Relaxed point defects in WS4B2 (P-6)

Each is one defect in a periodic cell, named by the atoms that it adds and removes. Nearby atoms may have rearranged, and its site needn't be the most stable one. Unless it was free, the lattice is the bulk crystal's, which may come from another functional.

B in place of one W atom (B43S84W20, charge -2, atomic moments summing to 0.8 μB), loosely relaxed in r2SCAN+rVV10:
147
Lattice="0 0 13.6322 12.291 7.0962 0 0 14.1924 0" pbc="T T T"
W 1.694 5.139 0.035
W 7.009 6.082 0.025
W 4.083 7.108 0.033
W 1.167 8.126 0.017
W 6.443 9.116 0.009
W 3.517 10.139 0.019
W 0.562 11.157 0.009
W 5.844 12.156 0.042
W 2.895 13.104 0.048
W 11.103 13.185 0.004
W 8.169 14.193 0.038
W 10.508 16.226 0.029
W 9.936 19.283 0.005
W 4.639 4.089 0.122
W 5.243 15.183 0.132
W 7.582 17.243 0.065
S 1.239 1.825 0.851
S 10.606 6.821 1.545
S 10.043 9.788 1.533
S 8.199 4.761 1.625
S 5.271 5.796 1.647
S 2.323 6.802 1.628
S 7.653 7.785 1.576
S 4.689 8.792 1.607
S 1.74 9.822 1.598
S 7.044 10.79 1.599
S 4.095 11.795 1.638
S 12.262 11.793 1.577
S 9.357 12.828 1.6
S 1.124 12.88 1.583
S 11.694 14.871 1.599
S 8.763 15.879 1.633
S 11.095 17.927 1.598
S 2.894 3.815 1.655
S 6.452 13.822 1.658
S 3.53 14.777 1.673
S 5.821 16.912 1.678
S 0.591 3.038 5.106
S 3.524 4.053 5.127
S 6.443 5.063 5.12
S 1.173 6.077 5.11
S 9.365 6.077 5.111
S 4.1 7.093 5.114
S 7.02 8.109 5.12
S 1.76 9.116 5.123
S 9.952 9.117 5.117
S 4.685 10.137 5.117
S 7.615 11.153 5.124
S 2.348 12.162 5.114
S 10.539 12.163 5.111
S 5.268 13.175 5.119
S 0.006 14.191 5.109
S 8.195 14.191 5.118
S 2.927 15.207 5.126
S 11.118 15.207 5.123
S 5.855 16.21 5.134
S 8.78 17.233 5.119
S 11.715 18.246 5.121
B 0.002 4.726 5.944
B 8.778 7.766 5.95
B 11.711 8.782 5.949
B 11.122 19.937 5.948
B 2.343 2.703 5.957
B 5.272 3.712 5.965
B 2.929 5.741 5.954
B 5.852 6.752 5.955
B 0.585 7.764 5.953
B 3.516 8.78 5.955
B 6.438 9.8 5.955
B 1.178 10.81 5.955
B 9.37 10.81 5.952
B 4.099 11.824 5.956
B 7.023 12.841 5.958
B 9.948 13.849 5.955
B 1.758 13.851 5.955
B 4.68 14.861 5.963
B 7.611 15.877 5.961
B 10.535 16.896 5.956
B 8.195 18.92 5.955
B 2.342 2.704 7.681
B 5.272 3.713 7.689
B 0.002 4.728 7.669
B 2.928 5.742 7.681
B 5.852 6.753 7.681
B 0.585 7.765 7.677
B 8.779 7.765 7.674
B 3.516 8.78 7.681
B 11.711 8.781 7.675
B 6.438 9.8 7.679
B 1.177 10.809 7.679
B 9.37 10.809 7.676
B 4.099 11.823 7.681
B 7.024 12.84 7.684
B 1.756 13.85 7.681
B 9.948 13.849 7.681
B 4.68 14.862 7.688
B 7.612 15.878 7.687
B 10.536 16.896 7.68
B 8.195 18.92 7.68
B 11.122 19.937 7.674
S 0.586 3.047 8.509
S 3.517 4.056 8.521
S 6.445 5.067 8.523
S 1.17 6.077 8.515
S 9.366 6.078 8.514
S 4.1 7.093 8.522
S 7.023 8.11 8.509
S 1.759 9.115 8.511
S 9.954 9.114 8.505
S 4.685 10.137 8.519
S 7.618 11.15 8.512
S 2.348 12.16 8.519
S 10.542 12.16 8.515
S 5.268 13.172 8.525
S 0.001 14.188 8.515
S 8.198 14.189 8.525
S 2.923 15.206 8.52
S 11.12 15.206 8.511
S 5.856 16.213 8.524
S 8.783 17.235 8.521
S 11.714 18.249 8.51
S 0.516 1.673 11.762
S 10.509 6.736 11.987
S 9.915 9.826 11.986
S 12.28 11.902 12.011
S 1.183 12.791 12.022
S 8.157 4.715 12.077
S 5.225 5.718 12.092
S 2.34 6.781 12.056
S 7.594 7.758 12.051
S 4.676 8.781 12.062
S 1.747 9.807 12.067
S 7.005 10.82 12.066
S 4.102 11.827 12.063
S 9.328 12.867 12.059
S 6.384 13.879 12.104
S 11.684 14.893 12.071
S 8.731 15.893 12.091
S 11.085 17.902 12.065
S 2.836 3.644 12.178
S 3.408 14.915 12.192
S 5.777 16.894 12.172
B 2.092 1.985 12.755
W 11.722 10.185 13.506
W 0.022 14.171 13.515
W 9.389 8.121 13.59
W 8.784 11.146 13.628

B in place of one S atom (B43S83W21, charge +1), loosely relaxed in r2SCAN+rVV10:
147
Lattice="0 0 13.6322 12.291 7.0962 0 0 14.1924 0" pbc="T T T"
W 0.007 0.006 0.019
W 4.671 4.057 0.019
W 7.018 6.078 0.041
W 4.087 7.091 0.031
W 1.157 8.131 0.005
W 9.366 8.116 0.034
W 6.434 9.112 0.039
W 3.521 10.131 0.029
W 0.585 11.155 0.022
W 8.758 11.169 0.011
W 5.844 12.165 0.022
W 2.926 13.167 0.02
W 8.187 14.196 0.004
W 5.266 15.205 0.016
W 10.534 16.22 0.008
W 7.605 17.237 0.024
W 9.946 19.271 0.032
B 12.235 11.896 1.008
S 0.603 1.702 1.619
S 2.897 3.693 1.609
S 5.253 5.739 1.623
S 2.294 6.722 1.58
S 10.549 6.765 1.622
S 7.619 7.775 1.627
S 4.67 8.777 1.627
S 1.75 9.799 1.605
S 9.998 9.85 1.579
S 7.021 10.816 1.609
S 4.094 11.829 1.619
S 1.17 12.841 1.613
S 9.377 12.843 1.597
S 6.44 13.858 1.605
S 11.707 14.846 1.594
S 3.504 14.871 1.592
S 8.78 15.876 1.602
S 5.846 16.895 1.604
S 11.117 17.9 1.607
S 8.195 18.921 1.624
S 0.002 0.002 5.11
S 0.586 3.047 5.11
S 3.517 4.058 5.117
S 6.442 5.069 5.114
S 1.167 6.081 5.111
S 9.364 6.082 5.115
S 4.097 7.098 5.111
S 7.019 8.115 5.124
S 1.757 9.12 5.122
S 9.95 9.12 5.118
S 4.683 10.142 5.117
S 7.614 11.155 5.122
S 2.346 12.165 5.115
S 10.54 12.165 5.11
S 5.266 13.178 5.115
S 8.194 14.193 5.11
S 2.924 15.21 5.12
S 11.117 15.211 5.12
S 5.854 16.215 5.121
S 8.78 17.238 5.114
S 11.713 18.251 5.122
B 2.339 2.707 5.947
B 5.27 3.716 5.947
B 8.194 4.731 5.948
B 2.925 5.747 5.944
B 5.849 6.757 5.946
B 0.582 7.77 5.949
B 8.778 7.77 5.946
B 3.513 8.785 5.948
B 11.709 8.786 5.944
B 9.368 10.814 5.947
B 7.023 12.845 5.95
B 1.754 13.854 5.948
B 9.947 13.853 5.946
B 7.61 15.881 5.948
B 10.533 16.9 5.949
B 11.121 19.941 5.946
B -0.001 4.731 5.95
B 6.437 9.805 5.95
B 1.175 10.814 5.95
B 4.097 11.829 5.951
B 4.679 14.866 5.951
B 2.338 2.707 7.674
B 5.27 3.716 7.676
B -0.001 4.731 7.676
B 8.194 4.731 7.677
B 2.924 5.747 7.674
B 5.85 6.757 7.679
B 0.582 7.769 7.677
B 8.778 7.771 7.677
B 3.513 8.785 7.68
B 11.709 8.786 7.674
B 6.437 9.804 7.68
B 1.174 10.813 7.679
B 9.369 10.814 7.676
B 4.097 11.828 7.68
B 7.023 12.844 7.679
B 1.754 13.854 7.678
B 9.947 13.853 7.675
B 4.679 14.866 7.678
B 7.61 15.882 7.677
B 10.533 16.9 7.677
B 11.121 19.941 7.678
S 0.001 0.002 8.512
S 0.586 3.045 8.512
S 3.516 4.06 8.502
S 6.441 5.069 8.51
S 1.17 6.082 8.512
S 9.364 6.082 8.51
S 4.097 7.096 8.512
S 7.022 8.113 8.504
S 1.756 9.12 8.506
S 9.952 9.12 8.503
S 4.683 10.141 8.513
S 7.615 11.155 8.507
S 2.345 12.166 8.514
S 10.539 12.165 8.512
S 5.267 13.179 8.515
S 8.195 14.195 8.514
S 2.922 15.211 8.507
S 11.116 15.21 8.503
S 5.853 16.217 8.507
S 8.78 17.238 8.512
S 11.711 18.251 8.505
S 0.603 1.65 12.001
S 2.956 3.682 12.007
S 0.008 4.721 12.021
S 9.318 12.833 12.017
S 11.723 14.902 12.025
S 8.193 4.741 12.075
S 5.269 5.75 12.072
S 2.347 6.76 12.059
S 10.537 6.764 12.073
S 7.612 7.769 12.086
S 4.683 8.777 12.076
S 1.766 9.814 12.068
S 9.948 9.799 12.068
S 7.004 10.797 12.073
S 4.094 11.82 12.063
S 1.168 12.836 12.061
S 6.428 13.854 12.059
S 3.518 14.854 12.06
S 8.773 15.89 12.059
S 5.856 16.903 12.067
S 11.112 17.923 12.07
W 2.324 2.031 13.626
W 1.805 5 13.606
W 11.767 10.081 13.612
W 11.087 13.205 13.597

B in place of one S atom (B43S83W21, charge -1), loosely relaxed in r2SCAN+rVV10:
147
Lattice="0 0 13.6322 12.291 7.0962 0 0 14.1924 0" pbc="T T T"
W 2.338 2.024 0.015
W 4.672 4.059 0.011
W 1.749 5.074 0.008
W 7.02 6.081 0.006
W 4.094 7.097 0.005
W 12.287 7.098 0.01
W 1.172 8.113 0.006
W 9.365 8.114 0.005
W 6.437 9.118 0.006
W 3.514 10.138 0.011
W 11.705 10.139 0.008
W 0.578 11.153 0.009
W 8.771 11.154 0.006
W 5.846 12.169 0.014
W 2.922 13.179 0.021
W 11.116 13.177 0.006
W 8.193 14.195 0.011
W 5.262 15.211 0.024
W 10.537 16.215 0.007
W 7.608 17.239 0.011
W 9.944 19.264 0.007
S 0.578 1.689 1.606
S 2.916 3.72 1.6
S 8.192 4.736 1.603
S 5.264 5.75 1.599
S 2.343 6.763 1.598
S 10.532 6.762 1.599
S 7.613 7.77 1.594
S 4.682 8.783 1.599
S 1.753 9.807 1.594
S 9.946 9.807 1.593
S 7.016 10.808 1.594
S 4.094 11.825 1.61
S 12.287 11.829 1.6
S 1.158 12.841 1.607
S 9.36 12.841 1.598
S 6.442 13.855 1.608
S 3.508 14.869 1.617
S 11.71 14.865 1.592
S 8.779 15.882 1.599
S 5.852 16.91 1.604
S 11.109 17.908 1.594
S 0.608 3.028 5.114
S 3.514 4.034 5.122
S 6.443 5.065 5.104
S 1.174 6.069 5.103
S 9.37 6.083 5.105
S 4.102 7.091 5.102
S 7.023 8.113 5.113
S 1.762 9.115 5.112
S 9.958 9.118 5.112
S 4.684 10.143 5.105
S 7.614 11.156 5.113
S 2.352 12.184 5.116
S 10.54 12.162 5.104
S 5.252 13.194 5.117
S 0.029 14.198 5.114
S 8.188 14.195 5.103
S 11.12 15.208 5.112
S 5.836 16.205 5.127
S 8.783 17.239 5.105
S 11.723 18.255 5.111
B 2.93 15.204 5.646
B 2.373 2.614 5.918
B 5.264 3.704 5.933
B 0.006 4.706 5.934
B 8.197 4.734 5.936
B 2.937 5.723 5.934
B 5.853 6.752 5.936
B 0.59 7.759 5.935
B 8.783 7.77 5.937
B 3.52 8.781 5.935
B 11.726 8.78 5.932
B 6.436 9.804 5.938
B 1.195 10.824 5.935
B 9.368 10.809 5.937
B 4.095 11.84 5.934
B 7.002 12.846 5.935
B 1.82 13.921 5.921
B 9.941 13.851 5.935
B 4.594 14.88 5.923
B 7.593 15.888 5.936
B 10.541 16.906 5.936
B 11.139 19.956 5.933
B 2.345 2.696 7.662
B 5.271 3.712 7.661
B 0.002 4.722 7.658
B 8.197 4.733 7.662
B 2.93 5.739 7.659
B 5.854 6.753 7.663
B 0.588 7.763 7.661
B 8.781 7.77 7.663
B 3.519 8.781 7.663
B 11.715 8.782 7.661
B 6.437 9.803 7.663
B 1.183 10.813 7.659
B 9.368 10.811 7.662
B 4.098 11.829 7.662
B 7.019 12.844 7.661
B 1.762 13.856 7.666
B 9.945 13.851 7.662
B 4.676 14.866 7.668
B 7.608 15.883 7.661
B 10.538 16.902 7.661
B 11.128 19.943 7.659
S 0.588 3.042 8.502
S 3.52 4.055 8.496
S 6.445 5.066 8.5
S 1.172 6.075 8.497
S 9.369 6.082 8.498
S 4.101 7.092 8.501
S 7.023 8.112 8.492
S 1.761 9.115 8.492
S 9.955 9.119 8.494
S 4.684 10.139 8.502
S 7.615 11.154 8.493
S 2.349 12.162 8.504
S 10.54 12.163 8.498
S 5.268 13.175 8.506
S 0.005 14.192 8.505
S 8.194 14.194 8.501
S 11.12 15.208 8.489
S 5.857 16.217 8.499
S 8.783 17.238 8.498
S 11.718 18.251 8.491
S 2.926 15.208 8.558
S 8.19 4.732 12.045
S 5.264 5.745 12.048
S 2.343 6.761 12.046
S 10.535 6.761 12.047
S 7.612 7.77 12.049
S 4.681 8.787 12.047
S 12.289 11.827 12.047
S 9.357 12.843 12.047
S 11.709 14.866 12.049
S 0.586 1.689 12.051
S 2.918 3.712 12.055
S 1.755 9.81 12.052
S 9.947 9.807 12.05
S 7.012 10.814 12.053
S 4.091 11.835 12.055
S 1.171 12.846 12.054
S 6.431 13.863 12.059
S 3.515 14.866 12.065
S 8.774 15.882 12.051
S 5.847 16.897 12.06
S 11.112 17.91 12.05

S in place of one W atom (B42S85W20, charge -2), loosely relaxed in r2SCAN+rVV10:
147
Lattice="0 0 13.6322 12.291 7.0962 0 0 14.1924 0" pbc="T T T"
W 4.735 4.097 -0.001
W 1.783 5.119 -0.001
W 7.005 6.081 -0.001
W 4.097 7.105 -0.001
W 1.174 8.122 -0.001
W 9.365 8.109 -0.001
W 6.438 9.121 -0.001
W 3.518 10.139 -0.001
W 11.66 10.119 -0.001
W 0.582 11.153 0
W 8.773 11.152 0
W 5.853 12.163 -0.001
W 2.928 13.183 0
W 11.123 13.173 -0.001
W 8.201 14.183 -0.001
W 5.265 15.201 0
W 10.539 16.215 0
W 7.613 17.227 0
W 9.938 19.271 0
W 12.245 21.238 0
S 0.548 1.651 1.603
S 2.959 3.738 1.59
S 0.008 4.725 1.592
S 8.188 4.73 1.589
S 5.267 5.769 1.615
S 2.345 6.784 1.595
S 10.514 6.754 1.613
S 7.609 7.768 1.581
S 4.684 8.79 1.59
S 1.754 9.811 1.587
S 9.932 9.805 1.591
S 7.019 10.809 1.587
S 4.099 11.827 1.586
S 1.18 12.837 1.58
S 9.369 12.84 1.59
S 6.448 13.851 1.584
S 3.548 14.831 1.616
S 11.711 14.863 1.584
S 8.785 15.877 1.589
S 5.856 16.887 1.572
S 11.11 17.908 1.585
S 0.586 3.042 5.112
S 3.517 4.055 5.119
S 6.442 5.066 5.113
S 1.169 6.079 5.114
S 9.363 6.079 5.114
S 4.098 7.095 5.111
S 7.019 8.111 5.121
S 1.757 9.118 5.121
S 9.95 9.117 5.121
S 4.683 10.139 5.113
S 7.614 11.153 5.121
S 2.346 12.163 5.111
S 10.539 12.163 5.114
S 5.266 13.175 5.109
S 0.002 14.192 5.11
S 8.194 14.192 5.111
S 2.922 15.208 5.115
S 11.117 15.208 5.121
S 5.853 16.213 5.118
S 8.78 17.236 5.113
S 11.712 18.25 5.12
B 2.34 2.701 5.952
B 5.271 3.712 5.952
B 0 4.727 5.952
B 2.927 5.743 5.951
B 5.85 6.753 5.951
B 0.583 7.767 5.952
B 8.776 7.766 5.952
B 3.514 8.783 5.952
B 11.709 8.782 5.951
B 6.435 9.801 5.952
B 1.176 10.813 5.952
B 9.367 10.811 5.952
B 4.097 11.828 5.952
B 7.02 12.843 5.952
B 1.755 13.853 5.951
B 9.945 13.852 5.951
B 4.676 14.862 5.951
B 7.608 15.879 5.951
B 10.533 16.899 5.952
B 8.193 18.921 5.953
B 11.121 19.94 5.951
B 2.34 2.701 7.676
B 5.271 3.712 7.676
B 0 4.727 7.676
B 2.927 5.743 7.677
B 5.85 6.753 7.677
B 0.583 7.767 7.676
B 8.776 7.767 7.676
B 3.514 8.783 7.677
B 11.709 8.782 7.677
B 6.435 9.801 7.676
B 1.176 10.813 7.676
B 9.367 10.811 7.676
B 4.097 11.828 7.677
B 7.02 12.843 7.677
B 1.756 13.853 7.677
B 9.945 13.852 7.677
B 4.677 14.862 7.677
B 7.608 15.879 7.677
B 10.533 16.899 7.676
B 8.193 18.921 7.676
B 11.121 19.939 7.678
S 0.586 3.042 8.516
S 3.517 4.055 8.509
S 6.442 5.066 8.515
S 1.169 6.079 8.514
S 9.363 6.079 8.514
S 4.098 7.095 8.517
S 7.019 8.111 8.508
S 1.757 9.117 8.508
S 9.95 9.117 8.507
S 4.683 10.139 8.515
S 7.614 11.153 8.507
S 2.346 12.163 8.517
S 10.538 12.163 8.514
S 5.267 13.176 8.519
S 0.002 14.192 8.518
S 8.194 14.192 8.517
S 2.922 15.208 8.514
S 11.117 15.208 8.508
S 5.853 16.213 8.51
S 8.78 17.236 8.515
S 11.712 18.25 8.508
S 0.549 1.653 12.027
S 2.959 3.737 12.039
S 0.007 4.726 12.039
S 8.188 4.73 12.043
S 5.267 5.77 12.015
S 2.345 6.784 12.034
S 10.514 6.755 12.019
S 7.61 7.768 12.05
S 4.684 8.791 12.041
S 1.754 9.812 12.045
S 9.931 9.805 12.04
S 7.019 10.809 12.044
S 4.099 11.828 12.046
S 9.369 12.84 12.041
S 6.447 13.851 12.048
S 3.548 14.832 12.016
S 11.712 14.864 12.047
S 8.785 15.877 12.043
S 11.11 17.909 12.047
S 1.18 12.838 12.053
S 5.856 16.887 12.059
S 1.895 2.54 13.625

S in place of one W atom (B42S85W20, charge -1, atomic moments summing to 0.8 μB), loosely relaxed in r2SCAN+rVV10:
147
Lattice="0 0 13.6322 12.291 7.0962 0 0 14.1924 0" pbc="T T T"
W 4.733 4.095 0
W 1.775 5.128 -0.001
W 7.017 6.088 -0.001
W 4.1 7.107 -0.001
W 1.173 8.126 -0.001
W 9.361 8.114 -0.001
W 6.441 9.117 -0.001
W 3.522 10.135 -0.001
W 11.649 10.125 -0.001
W 0.581 11.157 -0.001
W 8.773 11.152 -0.001
W 5.863 12.153 -0.001
W 2.947 13.172 -0.001
W 11.12 13.179 -0.001
W 8.206 14.182 -0.001
W 5.276 15.181 -0.001
W 10.532 16.219 -0.001
W 7.61 17.229 -0.001
W 9.932 19.266 -0.001
W 12.248 21.245 -0.001
S 0.534 1.654 1.6
S 2.961 3.757 1.589
S 0.004 4.73 1.591
S 8.185 4.727 1.591
S 5.272 5.77 1.607
S 2.346 6.791 1.596
S 10.511 6.754 1.603
S 7.611 7.769 1.586
S 4.688 8.788 1.592
S 1.757 9.817 1.585
S 9.925 9.806 1.596
S 7.02 10.805 1.589
S 4.108 11.816 1.59
S 1.181 12.846 1.578
S 9.368 12.838 1.591
S 6.457 13.841 1.589
S 3.549 14.833 1.575
S 11.71 14.869 1.582
S 8.78 15.876 1.589
S 5.85 16.885 1.573
S 11.11 17.911 1.582
S 0.586 3.042 5.112
S 3.517 4.054 5.12
S 6.442 5.065 5.113
S 1.169 6.078 5.114
S 9.363 6.078 5.114
S 4.097 7.094 5.111
S 7.019 8.111 5.121
S 1.757 9.117 5.121
S 9.95 9.117 5.121
S 4.683 10.139 5.113
S 7.614 11.152 5.121
S 2.346 12.163 5.111
S 10.539 12.162 5.114
S 5.266 13.175 5.11
S 0.002 14.191 5.11
S 8.195 14.191 5.111
S 2.923 15.207 5.116
S 11.117 15.207 5.121
S 5.853 16.212 5.119
S 8.78 17.235 5.113
S 11.712 18.249 5.12
B 2.34 2.701 5.952
B 5.271 3.712 5.951
B 0 4.726 5.952
B 2.926 5.743 5.951
B 5.85 6.753 5.951
B 0.583 7.766 5.952
B 8.776 7.766 5.952
B 3.514 8.782 5.951
B 11.708 8.781 5.951
B 6.435 9.801 5.952
B 1.176 10.812 5.952
B 9.367 10.81 5.952
B 4.097 11.826 5.951
B 7.02 12.842 5.951
B 1.755 13.851 5.951
B 9.946 13.851 5.951
B 4.677 14.861 5.951
B 7.609 15.878 5.951
B 10.533 16.898 5.952
B 8.193 18.92 5.952
B 11.121 19.938 5.951
B 2.34 2.701 7.676
B 5.271 3.712 7.677
B 0 4.727 7.677
B 2.926 5.743 7.678
B 5.85 6.753 7.678
B 0.583 7.766 7.677
B 8.776 7.766 7.677
B 3.514 8.782 7.677
B 11.708 8.781 7.678
B 6.435 9.801 7.677
B 1.176 10.812 7.677
B 9.367 10.81 7.677
B 4.097 11.826 7.677
B 7.02 12.842 7.677
B 1.755 13.851 7.678
B 9.946 13.851 7.677
B 4.677 14.861 7.677
B 7.609 15.878 7.677
B 10.533 16.898 7.677
B 8.193 18.92 7.677
B 11.121 19.938 7.678
S 0.586 3.042 8.516
S 3.517 4.054 8.509
S 6.442 5.065 8.515
S 1.169 6.078 8.515
S 9.363 6.078 8.514
S 4.097 7.094 8.517
S 7.019 8.111 8.508
S 1.757 9.117 8.508
S 9.951 9.117 8.507
S 4.683 10.138 8.515
S 7.614 11.152 8.508
S 2.346 12.162 8.517
S 10.539 12.162 8.514
S 5.267 13.175 8.519
S 0.002 14.191 8.518
S 8.195 14.191 8.518
S 2.923 15.207 8.513
S 11.117 15.207 8.508
S 5.853 16.212 8.51
S 8.78 17.235 8.515
S 11.712 18.249 8.508
S 0.534 1.654 12.031
S 2.961 3.757 12.042
S 0.004 4.73 12.04
S 8.184 4.728 12.04
S 5.273 5.77 12.024
S 2.346 6.792 12.035
S 10.511 6.754 12.028
S 7.611 7.769 12.044
S 4.688 8.788 12.039
S 1.757 9.817 12.046
S 9.925 9.806 12.035
S 7.02 10.805 12.042
S 4.108 11.817 12.041
S 9.368 12.838 12.04
S 6.457 13.841 12.042
S 11.71 14.869 12.049
S 8.78 15.876 12.042
S 11.11 17.911 12.048
S 1.181 12.846 12.053
S 3.549 14.833 12.056
S 5.85 16.885 12.058
S 1.878 2.561 13.631

S in place of one B atom (B41S85W21, charge +1), loosely relaxed in r2SCAN+rVV10:
147
Lattice="0 0 13.6322 12.291 7.0962 0 0 14.1924 0" pbc="T T T"
W 2.333 2.028 0.005
W 4.672 4.066 -0.001
W 1.748 5.08 0.005
W 12.284 7.103 0
W 11.702 10.146 0.007
W 8.768 11.162 0.001
W 11.113 13.184 0.003
W 8.187 14.202 0.002
W 5.263 15.218 0.001
W 7.606 17.244 -0.001
S 0.578 1.69 1.595
S 2.917 3.723 1.589
S 8.188 4.743 1.587
S 5.259 5.76 1.582
S 2.339 6.777 1.587
S 10.529 6.767 1.588
S 7.602 7.778 1.576
S 4.673 8.803 1.569
S 1.754 9.819 1.57
S 9.94 9.812 1.587
S 7.005 10.816 1.578
S 4.088 11.831 1.579
S 12.285 11.837 1.596
S 1.161 12.845 1.584
S 9.354 12.85 1.592
S 6.432 13.862 1.589
S 3.51 14.867 1.586
S 11.709 14.877 1.582
S 8.775 15.889 1.589
S 5.848 16.912 1.585
S 11.111 17.917 1.579
S 4.47 7.465 4.718
S 3.506 3.925 5.117
S 6.458 5.075 5.078
S 0.982 6.019 5.101
S 9.383 6.086 5.115
S 7.154 8.146 5.116
S 1.766 9.092 5.067
S 9.989 9.119 5.148
S 4.704 10.243 5.093
S 7.626 11.169 5.126
S 10.499 12.14 5.143
S 2.356 12.164 5.108
S 5.277 13.213 5.131
S 0.001 14.183 5.128
S 8.196 14.197 5.124
S 2.92 15.182 5.147
S 11.107 15.194 5.121
S 5.851 16.221 5.13
S 8.792 17.234 5.104
S 11.717 18.244 5.108
S 0.577 3.016 5.154
B 5.896 6.842 5.836
B 3.612 8.8 5.819
B 0.565 7.794 5.948
B 6.461 9.821 5.928
B 1.183 10.795 5.923
B 10.538 16.906 5.948
B 8.208 18.927 5.934
B 2.309 2.631 6.004
B 5.327 3.726 5.962
S 2.834 5.678 6.027
B 8.835 7.789 5.977
B 11.707 8.761 5.99
B 9.349 10.794 5.982
B 12.202 11.767 6.004
B 4.118 11.867 5.959
B 7.028 12.852 5.969
B 1.738 13.819 5.968
B 9.933 13.848 5.974
B 4.689 14.868 5.981
B 7.63 15.888 5.959
B 11.122 19.924 5.957
B 5.859 6.759 7.578
B 3.527 8.767 7.564
B 1.18 10.798 7.649
B 2.32 2.658 7.729
B 5.297 3.717 7.687
B 0.579 7.774 7.675
B 8.797 7.757 7.694
B 11.698 8.757 7.717
B 6.439 9.8 7.653
B 9.349 10.793 7.707
B 4.097 11.833 7.678
B 12.244 11.788 7.73
B 7.024 12.841 7.696
B 1.744 13.823 7.695
B 9.941 13.848 7.7
B 4.684 14.859 7.704
B 7.623 15.882 7.686
B 10.538 16.899 7.673
B 8.207 18.92 7.66
B 11.122 19.921 7.685
B 2.861 5.658 7.967
S 6.447 5.091 8.475
S 9.367 6.063 8.525
S 4.097 7.08 8.459
S 7.003 8.099 8.478
S 1.788 9.101 8.452
S 9.943 9.106 8.549
S 4.677 10.11 8.472
S 7.599 11.142 8.523
S 2.344 12.138 8.518
S 5.271 13.17 8.54
S 8.195 14.195 8.537
S 2.919 15.175 8.54
S 11.122 15.208 8.512
S 5.865 16.22 8.521
S 8.787 17.239 8.515
S 11.726 18.229 8.503
S 12.289 21.262 8.543
S 0.573 3.019 8.563
S 3.531 3.987 8.583
S 1.103 6.069 8.586
S 10.51 12.151 8.554
S 0.578 1.696 12.048
S 8.188 4.737 12.036
S 5.258 5.752 12.037
S 2.335 6.766 12.04
S 10.532 6.77 12.04
S 7.612 7.776 12.038
S 4.677 8.79 12.026
S 1.744 9.815 12.03
S 7.015 10.823 12.041
S 4.092 11.843 12.028
S 12.283 11.834 12.049
S 1.159 12.854 12.035
S 9.355 12.851 12.046
S 6.436 13.87 12.042
S 3.511 14.877 12.049
S 11.701 14.87 12.045
S 8.773 15.887 12.043
S 5.847 16.91 12.048
S 11.104 17.915 12.04
S 2.911 3.72 12.055
S 9.946 9.816 12.051
W 7.017 6.088 13.624
W 4.09 7.107 13.625
W 1.167 8.124 13.624
W 9.362 8.12 13.63
W 6.431 9.127 13.618
W 3.507 10.149 13.61
W 0.573 11.162 13.621
W 5.843 12.177 13.625
W 2.917 13.183 13.626
W 10.53 16.225 13.629
W 9.94 19.272 13.627
